Relaxed structures: P-4m2 CdZnTe2(100) [zincblende (110)] on I-42d CuInSe2(101)

4 cells of CdZnTe2(100) on 3 of CuInSe2(101), with [021] along [1-3-1]; the film is strained by +1.7% and −2.1% in the plane and −0.1% along its normal. The learned potential PET-MAD placed the film on the substrate, for up to three pairs of terminations. DFT then relaxed up to 6 Å on each side of the interface, with the rest of the substrate held and the rest of the film rigid, and the same atoms of each slab alone.

The interface (20 Cd, 30 Cu, 30 In, 60 Se, 40 Te and 20 Zn atoms), relaxed in r2SCAN+rVV10:
200
Lattice="8.6791 6.4874 0 -8.6791 6.4874 0 0 0 60.48" pbc="T T F"
Se 1.609 2.059 6.809
Se -1.284 8.546 6.809
Se 4.502 8.546 6.809
Cu 0.001 0.68 7.583
Cu -2.892 7.167 7.583
Cu 2.894 7.167 7.583
Cu 0.295 3.376 8.177
Cu -2.598 9.863 8.177
Cu 3.188 9.863 8.177
Se -4.482 5.729 8.357
Se 1.304 5.729 8.357
Se 7.09 5.729 8.357
In -5.903 7.874 9.001
In -0.117 7.874 9.001
In 5.669 7.874 9.001
Se -1.355 3.284 9.815
Se -4.248 9.772 9.815
Se 1.538 9.772 9.815
In -2.915 5.309 10.405
In 2.871 5.309 10.405
In -0.022 11.796 10.405
Se -7.224 7.289 11.207
Se -1.438 7.289 11.207
Se 4.348 7.289 11.207
Cu 0 2.654 11.699
Cu -2.893 9.141 11.699
Cu 2.893 9.141 11.699
Se -4.514 4.598 12.346
Se 1.272 4.598 12.346
Se -1.621 11.085 12.346
Cu -5.786 6.542 12.994
Cu 0 6.542 12.994
Cu 5.786 6.542 12.994
Se -1.446 1.922 13.485
Se -4.34 8.409 13.485
Se 1.446 8.409 13.485
In -2.893 3.944 14.288
In 2.893 3.944 14.288
In 0 10.431 14.288
Se -7.058 5.888 14.936
Se -1.272 5.888 14.936
Se 4.514 5.888 14.936
In 0 1.345 15.583
In -2.893 7.833 15.583
In 2.893 7.833 15.583
Se -4.34 3.368 16.387
Se 1.446 3.368 16.387
Se -1.446 9.855 16.387
Cu -5.786 5.234 16.878
Cu 0 5.234 16.878
Cu 5.786 5.234 16.878
Se -4.514 7.178 17.525
Se 1.272 7.178 17.525
Se 7.058 7.178 17.525
Cu -2.893 2.635 18.172
Cu 2.893 2.635 18.172
Cu 0 9.123 18.172
Se -1.447 4.502 18.663
Se 4.34 4.502 18.663
Se 1.446 10.989 18.663
In 0 0.037 19.467
In -2.893 6.524 19.467
In 2.893 6.524 19.467
Se 1.621 1.981 20.115
Se -1.272 8.469 20.115
Se 4.514 8.469 20.115
In 0 3.926 20.762
In -2.893 10.413 20.762
In 2.893 10.413 20.762
Se -4.34 5.948 21.566
Se 1.447 5.948 21.566
Se 7.233 5.948 21.566
Cu -5.786 7.814 22.057
Cu 0 7.814 22.057
Cu 5.786 7.814 22.057
Se -1.621 3.271 22.704
Se 4.165 3.271 22.704
Se 1.272 9.759 22.704
Cu -2.893 5.216 23.351
Cu 2.893 5.216 23.351
Cu 0 11.703 23.351
Se -7.233 7.082 23.842
Se -1.446 7.082 23.842
Se 4.339 7.082 23.842
In 0 2.617 24.646
In -2.893 9.104 24.646
In 2.893 9.104 24.646
Se -4.165 4.561 25.293
Se 1.621 4.561 25.293
Se -1.272 11.049 25.293
In -5.786 6.506 25.941
In 0 6.506 25.941
In 5.786 6.506 25.941
Se -1.46 2.056 26.732
Se -4.37 8.548 26.744
Se 1.474 8.514 26.754
Cu -0.016 10.336 27.217
Cu -3.015 3.83 27.314
Cu 2.863 3.925 27.27
Se -7.418 5.809 27.817
Se -1.711 5.826 27.788
Se 4.137 5.892 27.862
Cu 0.076 1.327 28.417
Cu -2.91 7.779 28.503
Cu 2.865 7.819 28.608
Se -1.474 9.647 28.991
Se 1.409 3.235 29.069
Se 4.386 9.598 29.238
In -0.102 5.305 29.741
In 5.866 5.297 29.699
In -5.848 5.167 29.78
Se -4.268 7.144 30.406
Se 7.569 7.138 30.364
Se 1.52 7.14 30.466
In 2.903 2.72 31.141
In -0.097 9.081 31.145
In -2.588 2.611 31.256
Se 4.662 4.491 31.815
Se -1.463 4.86 31.907
Se 1.44 11.062 31.876
Cd -3.791 6.449 33.061
Cd -8.594 6.493 33.144
Te -1.754 8.408 33.451
Te -6.266 8.065 33.668
Te 2.451 8.159 33.676
Cd 4.262 6.164 33.829
Cd 0.249 6.498 33.898
Te 6.48 7.947 33.854
Te -4.069 4.825 35.489
Te 0.313 11.298 35.622
Zn 2.45 9.704 35.742
Zn -2.039 3.203 35.838
Te 0.242 4.547 35.832
Zn -1.738 9.716 35.811
Zn 2.419 3.06 35.88
Te 4.613 4.485 35.963
Cd -8.455 6.366 37.931
Cd -4.026 6.354 37.877
Te -1.925 1.698 38.006
Cd 0.321 6.404 37.964
Cd 4.571 6.434 37.99
Te -1.859 8.161 37.961
Te 2.445 8.247 37.97
Te -6.245 8.083 38.054
Zn -1.892 3.175 40.18
Zn 2.448 3.175 40.18
Te -4.061 4.681 40.18
Te 0.278 4.681 40.18
Te 4.618 4.681 40.18
Zn -1.892 9.662 40.18
Zn 2.448 9.662 40.18
Te 0.278 11.168 40.18
Te -1.892 1.706 42.392
Cd -8.401 6.415 42.392
Cd -4.062 6.415 42.392
Cd 0.278 6.415 42.392
Cd 4.617 6.415 42.392
Te -6.231 8.193 42.392
Te -1.892 8.193 42.392
Te 2.448 8.193 42.392
Zn -1.892 3.175 44.604
Zn 2.448 3.175 44.604
Te -4.061 4.681 44.604
Te 0.278 4.681 44.604
Te 4.618 4.681 44.604
Zn -1.892 9.662 44.604
Zn 2.448 9.662 44.604
Te 0.278 11.168 44.604
Te -1.892 1.706 46.816
Cd -8.401 6.415 46.816
Cd -4.062 6.415 46.816
Cd 0.278 6.415 46.816
Cd 4.617 6.415 46.816
Te -6.231 8.193 46.816
Te -1.892 8.193 46.816
Te 2.448 8.193 46.816
Zn -1.892 3.175 49.029
Zn 2.448 3.175 49.029
Te -4.061 4.681 49.029
Te 0.278 4.681 49.029
Te 4.618 4.681 49.029
Zn -1.892 9.662 49.029
Zn 2.448 9.662 49.029
Te 0.278 11.168 49.029
Te -1.892 1.634 51.173
Te -6.231 8.122 51.173
Te -1.892 8.122 51.173
Te 2.448 8.122 51.173
Cd -8.399 6.321 51.356
Cd -4.06 6.321 51.356
Cd 0.28 6.321 51.356
Cd 4.619 6.321 51.356
Zn -1.896 3.588 52.871
Zn 2.444 3.588 52.871
Zn -1.896 10.076 52.871
Zn 2.444 10.076 52.871
Te -4.064 4.745 53.686
Te 0.275 4.745 53.686
Te 4.615 4.745 53.686
Te 0.275 11.232 53.686

The strained slab of P-4m2 CdZnTe2(100) [zincblende (110)] alone (20 Cd, 40 Te and 20 Zn atoms), relaxed in r2SCAN+rVV10:
80
Lattice="8.6791 6.4874 0 -8.6791 6.4874 0 0 0 33.6" pbc="T T F"
Te -1.895 1.913 6.662
Te 2.445 1.913 6.66
Te -1.894 8.4 6.662
Te 2.445 8.4 6.661
Cd 0.274 0.419 7.416
Cd -4.065 6.907 7.417
Cd 0.275 6.906 7.416
Cd 4.614 6.906 7.416
Zn -1.89 3.169 8.948
Zn 2.45 3.169 8.948
Zn -1.89 9.656 8.949
Zn 2.45 9.656 8.948
Te -4.062 4.69 9.044
Te 0.278 4.69 9.044
Te 4.617 4.69 9.044
Te 0.278 11.177 9.044
Te -1.886 1.725 11.206
Te -6.226 8.213 11.206
Te -1.886 8.212 11.206
Te 2.453 8.213 11.206
Cd -8.393 6.43 11.264
Cd -4.053 6.43 11.264
Cd 0.286 6.43 11.264
Cd 4.626 6.43 11.264
Zn -1.887 3.167 13.434
Zn 2.453 3.167 13.434
Te -4.056 4.673 13.434
Te 0.283 4.673 13.434
Te 4.623 4.673 13.434
Zn -1.887 9.654 13.434
Zn 2.453 9.654 13.434
Te 0.283 11.16 13.434
Te -1.887 1.698 15.646
Cd -8.396 6.407 15.646
Cd -4.057 6.407 15.646
Cd 0.283 6.407 15.646
Cd 4.622 6.407 15.646
Te -6.226 8.185 15.646
Te -1.887 8.185 15.646
Te 2.453 8.185 15.646
Zn -1.887 3.167 17.858
Zn 2.453 3.167 17.858
Te -4.056 4.673 17.859
Te 0.283 4.673 17.859
Te 4.623 4.673 17.859
Zn -1.887 9.654 17.858
Zn 2.453 9.654 17.858
Te 0.283 11.16 17.859
Te -1.887 1.698 20.071
Cd -8.396 6.407 20.071
Cd -4.057 6.407 20.071
Cd 0.283 6.407 20.071
Cd 4.622 6.407 20.071
Te -6.226 8.185 20.071
Te -1.887 8.185 20.071
Te 2.453 8.185 20.071
Zn -1.887 3.167 22.283
Zn 2.453 3.167 22.283
Te -4.056 4.673 22.283
Te 0.283 4.673 22.283
Te 4.623 4.673 22.283
Zn -1.887 9.654 22.283
Zn 2.453 9.654 22.283
Te 0.283 11.16 22.283
Te -1.887 1.626 24.427
Te -6.226 8.114 24.427
Te -1.887 8.114 24.427
Te 2.453 8.114 24.427
Cd -8.394 6.313 24.611
Cd -4.055 6.313 24.611
Cd 0.285 6.313 24.611
Cd 4.624 6.313 24.611
Zn -1.891 3.58 26.125
Zn 2.449 3.58 26.125
Zn -1.891 10.068 26.125
Zn 2.449 10.068 26.125
Te -4.059 4.737 26.94
Te 0.28 4.737 26.94
Te 4.62 4.737 26.94
Te 0.28 11.224 26.94

The interface (20 Cd, 30 Cu, 30 In, 60 Se, 40 Te and 20 Zn atoms), relaxed in r2SCAN+rVV10:
200
Lattice="8.6791 6.4874 0 -8.6791 6.4874 0 0 0 60.48" pbc="T T F"
Se 1.609 2.059 6.905
Se -1.284 8.546 6.905
Se 4.502 8.546 6.905
Cu 0.001 0.68 7.679
Cu -2.892 7.167 7.679
Cu 2.894 7.167 7.679
Cu 0.295 3.376 8.274
Cu -2.598 9.863 8.274
Cu 3.188 9.863 8.274
Se -4.482 5.729 8.453
Se 1.304 5.729 8.453
Se 7.09 5.729 8.453
In -5.903 7.874 9.097
In -0.117 7.874 9.097
In 5.669 7.874 9.097
Se -1.355 3.284 9.912
Se -4.248 9.772 9.912
Se 1.538 9.772 9.912
In -2.915 5.309 10.501
In 2.871 5.309 10.501
In -0.022 11.796 10.501
Se -7.224 7.289 11.303
Se -1.438 7.289 11.303
Se 4.348 7.289 11.303
Cu 0 2.654 11.795
Cu -2.893 9.141 11.795
Cu 2.893 9.141 11.795
Se -4.514 4.598 12.443
Se 1.272 4.598 12.443
Se -1.621 11.085 12.443
Cu -5.786 6.542 13.09
Cu 0 6.542 13.09
Cu 5.786 6.542 13.09
Se -1.446 1.922 13.581
Se -4.34 8.409 13.581
Se 1.446 8.409 13.581
In -2.893 3.944 14.385
In 2.893 3.944 14.385
In 0 10.431 14.385
Se -7.058 5.888 15.032
Se -1.272 5.888 15.032
Se 4.514 5.888 15.032
In 0 1.345 15.679
In -2.893 7.833 15.679
In 2.893 7.833 15.679
Se -4.34 3.368 16.483
Se 1.446 3.368 16.483
Se -1.446 9.855 16.483
Cu -5.786 5.234 16.974
Cu 0 5.234 16.974
Cu 5.786 5.234 16.974
Se -4.514 7.178 17.622
Se 1.272 7.178 17.622
Se 7.058 7.178 17.622
Cu -2.893 2.635 18.269
Cu 2.893 2.635 18.269
Cu 0 9.123 18.269
Se -1.447 4.502 18.76
Se 4.34 4.502 18.76
Se 1.446 10.989 18.76
In 0 0.037 19.564
In -2.893 6.524 19.564
In 2.893 6.524 19.564
Se 1.621 1.981 20.211
Se -1.272 8.469 20.211
Se 4.514 8.469 20.211
In 0 3.926 20.858
In -2.893 10.413 20.858
In 2.893 10.413 20.858
Se -4.34 5.948 21.662
Se 1.447 5.948 21.662
Se 7.233 5.948 21.662
Cu -5.786 7.814 22.153
Cu 0 7.814 22.153
Cu 5.786 7.814 22.153
Se -1.621 3.271 22.8
Se 4.165 3.271 22.8
Se 1.272 9.759 22.8
Cu -2.893 5.216 23.448
Cu 2.893 5.216 23.448
Cu 0 11.703 23.448
Se -7.233 7.082 23.939
Se -1.446 7.082 23.939
Se 4.339 7.082 23.939
In 0 2.617 24.742
In -2.893 9.104 24.742
In 2.893 9.104 24.742
Se -4.165 4.561 25.39
Se 1.621 4.561 25.39
Se -1.272 11.049 25.39
In -5.786 6.506 26.037
In 0 6.506 26.037
In 5.786 6.506 26.037
Se -4.335 8.53 26.834
Se 1.422 8.559 26.812
Se -1.464 2.043 26.855
Cu -2.906 3.916 27.346
Cu 2.877 3.882 27.325
Cu -0.154 10.309 27.422
Se -7.502 5.801 27.884
Se 4.204 5.801 27.957
Se -1.652 5.885 27.958
Cu 3.006 7.828 28.439
Cu -0.022 1.248 28.635
Cu -2.928 7.813 28.654
Se 1.37 3.171 29.055
Se 4.343 9.715 29.163
Se -1.476 9.627 29.327
In -5.886 5.279 29.825
In 0.055 5.307 29.831
In 5.703 5.208 30.013
Se 1.795 7.125 30.342
Se -4.288 7.146 30.498
Se 7.374 7.138 30.606
In 2.822 2.64 31.138
In 0.255 8.994 31.242
In -2.876 2.767 31.28
Se -1.097 4.534 32.016
Se 1.498 11.155 32.027
Se 4.186 4.666 32.064
Zn -0.239 12.791 32.75
Te 1.323 1.824 33.442
Zn 3.09 6.507 33.411
Te -3.079 8.082 33.555
Te 5.213 8.012 33.651
Zn -1.376 6.196 33.845
Te 0.776 7.74 33.769
Zn -5.265 6.948 34.188
Te -1.065 11.8 35.365
Cd 0.853 9.814 35.72
Cd -3.137 9.888 35.659
Cd -3.447 3.232 35.831
Te 3.279 5.106 35.771
Cd 1.125 3.378 35.857
Te -5.548 5.044 35.895
Te -1.204 4.872 36.048
Zn 7.593 6.502 37.845
Te -3.267 8.144 37.93
Te 1.069 1.551 37.972
Zn 3.199 6.541 37.978
Zn -5.408 6.592 38.028
Zn -1.139 6.607 38.038
Te 5.396 7.988 38.016
Te 1.044 8.089 37.957
Cd -3.278 3.303 40.184
Cd 1.062 3.303 40.184
Te -5.447 5.081 40.184
Te -1.108 5.081 40.184
Te 3.232 5.081 40.184
Cd -3.278 9.79 40.184
Cd 1.062 9.79 40.184
Te -1.108 11.568 40.184
Te 1.062 1.568 42.396
Zn -5.447 6.55 42.396
Zn -1.108 6.55 42.396
Zn 3.232 6.55 42.396
Zn 7.571 6.55 42.396
Te -3.277 8.056 42.396
Te 1.062 8.056 42.396
Te 5.402 8.056 42.396
Cd -3.278 3.303 44.608
Cd 1.062 3.303 44.608
Te -5.447 5.081 44.608
Te -1.108 5.081 44.608
Te 3.232 5.081 44.608
Cd -3.278 9.79 44.608
Cd 1.062 9.79 44.608
Te -1.108 11.568 44.608
Te 1.062 1.568 46.821
Zn -5.447 6.55 46.82
Zn -1.108 6.55 46.82
Zn 3.232 6.55 46.82
Zn 7.571 6.55 46.82
Te -3.277 8.056 46.821
Te 1.062 8.056 46.821
Te 5.402 8.056 46.821
Cd -3.278 3.303 49.033
Cd 1.062 3.303 49.033
Te -5.447 5.081 49.033
Te -1.108 5.081 49.033
Te 3.232 5.081 49.033
Cd -3.278 9.79 49.033
Cd 1.062 9.79 49.033
Te -1.108 11.568 49.033
Te 1.059 1.547 51.23
Te -3.281 8.034 51.23
Te 1.059 8.034 51.23
Te 5.398 8.034 51.23
Zn -5.451 6.508 51.295
Zn -1.111 6.508 51.295
Zn 3.228 6.508 51.295
Zn 7.568 6.508 51.295
Cd -3.282 3.765 52.855
Cd 1.057 3.765 52.855
Cd -3.282 10.252 52.855
Cd 1.057 10.252 52.855
Te -5.453 5.266 53.593
Te -1.113 5.266 53.593
Te 3.226 5.266 53.593
Te -1.113 11.753 53.593

The strained slab of P-4m2 CdZnTe2(100) [zincblende (110)] alone (20 Cd, 40 Te and 20 Zn atoms), relaxed in r2SCAN+rVV10:
80
Lattice="8.6791 6.4874 0 -8.6791 6.4874 0 0 0 33.6" pbc="T T F"
Te 1.06 1.657 6.659
Te -3.28 8.144 6.657
Te 1.058 8.145 6.658
Te 5.397 8.143 6.658
Zn -5.451 7.001 7.494
Zn -1.112 7.001 7.492
Zn 3.225 7 7.491
Zn 7.567 7.005 7.493
Cd -3.273 3.267 8.96
Cd 1.066 3.268 8.96
Cd -3.272 9.755 8.96
Cd 1.066 9.755 8.96
Te -5.445 5.055 9.2
Te -1.106 5.056 9.199
Te 3.234 5.055 9.199
Te -1.105 11.544 9.198
Te 1.065 1.611 11.284
Te -3.274 8.099 11.284
Te 1.065 8.098 11.285
Te 5.405 8.098 11.285
Zn -5.443 6.586 11.369
Zn -1.103 6.585 11.369
Zn 3.236 6.585 11.369
Zn 7.576 6.585 11.369
Cd -3.27 3.307 13.534
Cd 1.07 3.307 13.534
Te -5.439 5.085 13.533
Te -1.1 5.085 13.533
Te 3.24 5.085 13.533
Cd -3.27 9.794 13.534
Cd 1.07 9.794 13.534
Te -1.1 11.572 13.533
Te 1.07 1.572 15.746
Zn -5.439 6.554 15.745
Zn -1.1 6.554 15.745
Zn 3.24 6.554 15.745
Zn 7.579 6.554 15.745
Te -3.269 8.06 15.746
Te 1.07 8.06 15.746
Te 5.41 8.06 15.746
Cd -3.27 3.307 17.958
Cd 1.07 3.307 17.958
Te -5.439 5.085 17.958
Te -1.1 5.085 17.958
Te 3.24 5.085 17.958
Cd -3.27 9.794 17.958
Cd 1.07 9.794 17.958
Te -1.1 11.572 17.958
Te 1.07 1.572 20.17
Zn -5.439 6.554 20.17
Zn -1.1 6.554 20.17
Zn 3.24 6.554 20.17
Zn 7.579 6.554 20.17
Te -3.269 8.06 20.17
Te 1.07 8.06 20.17
Te 5.41 8.06 20.17
Cd -3.27 3.307 22.382
Cd 1.07 3.307 22.382
Te -5.439 5.085 22.382
Te -1.1 5.085 22.382
Te 3.24 5.085 22.382
Cd -3.27 9.794 22.382
Cd 1.07 9.794 22.382
Te -1.1 11.572 22.382
Te 1.067 1.551 24.58
Zn -5.443 6.512 24.645
Zn -1.103 6.512 24.645
Zn 3.236 6.512 24.645
Zn 7.576 6.512 24.645
Te -3.273 8.038 24.58
Te 1.067 8.038 24.58
Te 5.406 8.038 24.58
Cd -3.274 3.769 26.205
Cd 1.065 3.769 26.205
Cd -3.274 10.256 26.205
Cd 1.065 10.256 26.205
Te -5.445 5.27 26.943
Te -1.105 5.27 26.943
Te 3.234 5.27 26.943
Te -1.105 11.757 26.943

The interface (20 Cd, 30 Cu, 30 In, 60 Se, 40 Te and 20 Zn atoms), relaxed in r2SCAN+rVV10:
200
Lattice="8.6791 6.4874 0 -8.6791 6.4874 0 0 0 60.48" pbc="T T F"
Se -4.401 5.8 6.782
Se 1.385 5.8 6.782
Se 7.171 5.8 6.782
Se -1.185 3.359 7.95
Se -4.078 9.846 7.95
Se 1.708 9.846 7.95
In -5.349 7.661 8.158
In 0.437 7.661 8.158
In 6.223 7.661 8.158
In -2.87 5.156 8.725
In 2.916 5.156 8.725
In 0.023 11.643 8.725
Se -7.359 7.267 9.686
Se -1.573 7.267 9.686
Se 4.214 7.267 9.686
Cu -0.144 2.715 10.007
Cu -3.037 9.202 10.007
Cu 2.749 9.202 10.007
Se -4.494 4.567 10.72
Se 1.292 4.567 10.72
Se -1.601 11.055 10.72
Cu -5.768 6.517 11.349
Cu 0.018 6.517 11.349
Cu 5.804 6.517 11.349
Se -1.458 1.921 11.877
Se -4.351 8.408 11.877
Se 1.434 8.408 11.877
In -2.893 3.944 12.671
In 2.893 3.944 12.671
In 0 10.431 12.671
Se -7.058 5.888 13.319
Se -1.272 5.888 13.319
Se 4.514 5.888 13.319
In 0 1.345 13.966
In -2.893 7.833 13.966
In 2.893 7.833 13.966
Se -4.34 3.368 14.77
Se 1.446 3.368 14.77
Se -1.446 9.855 14.77
Cu -5.786 5.234 15.261
Cu 0 5.234 15.261
Cu 5.786 5.234 15.261
Se -4.514 7.178 15.908
Se 1.272 7.178 15.908
Se 7.058 7.178 15.908
Cu -2.893 2.635 16.555
Cu 2.893 2.635 16.555
Cu 0 9.123 16.555
Se -1.447 4.502 17.046
Se 4.34 4.502 17.046
Se 1.446 10.989 17.046
In 0 0.037 17.85
In -2.893 6.524 17.85
In 2.893 6.524 17.85
Se 1.621 1.981 18.497
Se -1.272 8.469 18.497
Se 4.514 8.469 18.497
In 0 3.926 19.145
In -2.893 10.413 19.145
In 2.893 10.413 19.145
Se -4.34 5.948 19.948
Se 1.447 5.948 19.948
Se 7.233 5.948 19.948
Cu -5.786 7.814 20.439
Cu 0 7.814 20.439
Cu 5.786 7.814 20.439
Se -1.621 3.271 21.087
Se 4.165 3.271 21.087
Se 1.272 9.759 21.087
Cu -2.893 5.216 21.734
Cu 2.893 5.216 21.734
Cu 0 11.703 21.734
Se -7.233 7.082 22.225
Se -1.446 7.082 22.225
Se 4.339 7.082 22.225
In 0 2.617 23.029
In -2.893 9.104 23.029
In 2.893 9.104 23.029
Se -4.165 4.561 23.676
Se 1.621 4.561 23.676
Se -1.272 11.049 23.676
In -5.786 6.506 24.324
In 0 6.506 24.324
In 5.786 6.506 24.324
Se -1.446 2.041 25.127
Se -4.339 8.528 25.127
Se 1.447 8.528 25.127
Cu -2.893 3.907 25.618
Cu 2.893 3.907 25.618
Cu 0 10.395 25.618
Se -7.407 5.852 26.266
Se -1.621 5.852 26.266
Se 4.165 5.851 26.266
Cu 0.01 1.318 26.914
Cu -2.942 7.76 26.948
Cu 2.821 7.749 26.968
Se 1.488 3.158 27.418
Se -1.425 9.585 27.388
Se 4.286 9.64 27.35
In 5.832 5.149 28.143
In 0.062 5.201 28.128
In -5.807 5.16 28.203
Se 7.376 7.148 28.821
Se -4.256 7.168 28.884
Se 1.663 7.083 28.975
In -2.959 2.577 29.45
In -0.055 9.009 29.542
In 2.847 2.638 29.608
Se -1.57 4.697 30.068
Se 1.307 11.156 30.239
Se 4.518 4.555 30.308
Cu 0.274 0.309 30.544
Cu -2.562 6.818 30.451
Cu 3.167 6.471 30.763
Se 4.266 8.461 31.475
Se 1.26 2.151 31.599
Se -1.314 8.305 31.734
Cu 2.931 10.322 31.705
Cu -2.349 10.413 31.695
Cu -0.301 3.834 31.828
Te 2.794 5.5 33.417
Te 7.191 5.524 33.468
Te -5.614 5.391 33.661
Cd -7.822 7.024 33.75
Cd -3.331 6.977 33.687
Cd 0.582 7.16 33.676
Te -1.313 5.083 33.784
Cd 4.99 7.198 33.773
Zn 2.839 4.031 35.621
Te -3.599 9.011 35.592
Te 0.728 9.053 35.719
Zn -1.447 10.562 35.691
Te 0.775 2.397 35.827
Te 5.084 8.932 35.92
Zn 2.968 10.474 35.868
Zn -1.392 3.862 36.051
Te 2.867 5.395 37.936
Cd -3.606 7.328 37.89
Cd 0.767 7.273 37.927
Cd 0.747 0.687 38.038
Te 7.238 5.426 37.979
Te -5.729 5.472 38.033
Te -1.437 5.522 38.065
Cd 5.035 7.141 38.056
Te 0.726 2.468 40.192
Zn -1.444 3.974 40.192
Zn 2.895 3.974 40.192
Te -3.614 8.956 40.192
Te 0.726 8.956 40.192
Te 5.065 8.956 40.192
Zn -1.444 10.461 40.192
Zn 2.895 10.461 40.192
Cd 0.726 0.734 42.404
Te -5.784 5.443 42.404
Te -1.444 5.443 42.404
Te 2.896 5.443 42.404
Te 7.235 5.443 42.404
Cd -3.614 7.221 42.404
Cd 0.726 7.221 42.404
Cd 5.065 7.221 42.404
Te 0.726 2.468 44.617
Zn -1.444 3.974 44.616
Zn 2.895 3.974 44.616
Te -3.614 8.956 44.617
Te 0.726 8.956 44.617
Te 5.065 8.956 44.617
Zn -1.444 10.461 44.616
Zn 2.895 10.461 44.616
Cd 0.726 0.734 46.829
Te -5.784 5.443 46.829
Te -1.444 5.443 46.829
Te 2.896 5.443 46.829
Te 7.235 5.443 46.829
Cd -3.614 7.221 46.829
Cd 0.726 7.221 46.829
Cd 5.065 7.221 46.829
Te 0.726 2.468 49.041
Zn -1.444 3.974 49.041
Zn 2.895 3.974 49.041
Te -3.614 8.956 49.041
Te 0.726 8.956 49.041
Te 5.065 8.956 49.041
Zn -1.444 10.461 49.041
Zn 2.895 10.461 49.041
Te -5.784 5.514 51.185
Te -1.444 5.514 51.185
Te 2.895 5.514 51.185
Te 7.235 5.514 51.185
Cd 0.728 0.827 51.369
Cd -3.612 7.315 51.369
Cd 0.728 7.315 51.369
Cd 5.067 7.315 51.369
Zn -1.448 3.56 52.883
Zn 2.891 3.56 52.883
Zn -1.448 10.048 52.883
Zn 2.891 10.048 52.883
Te 0.723 2.404 53.698
Te -3.616 8.891 53.698
Te 0.723 8.891 53.698
Te 5.063 8.891 53.698
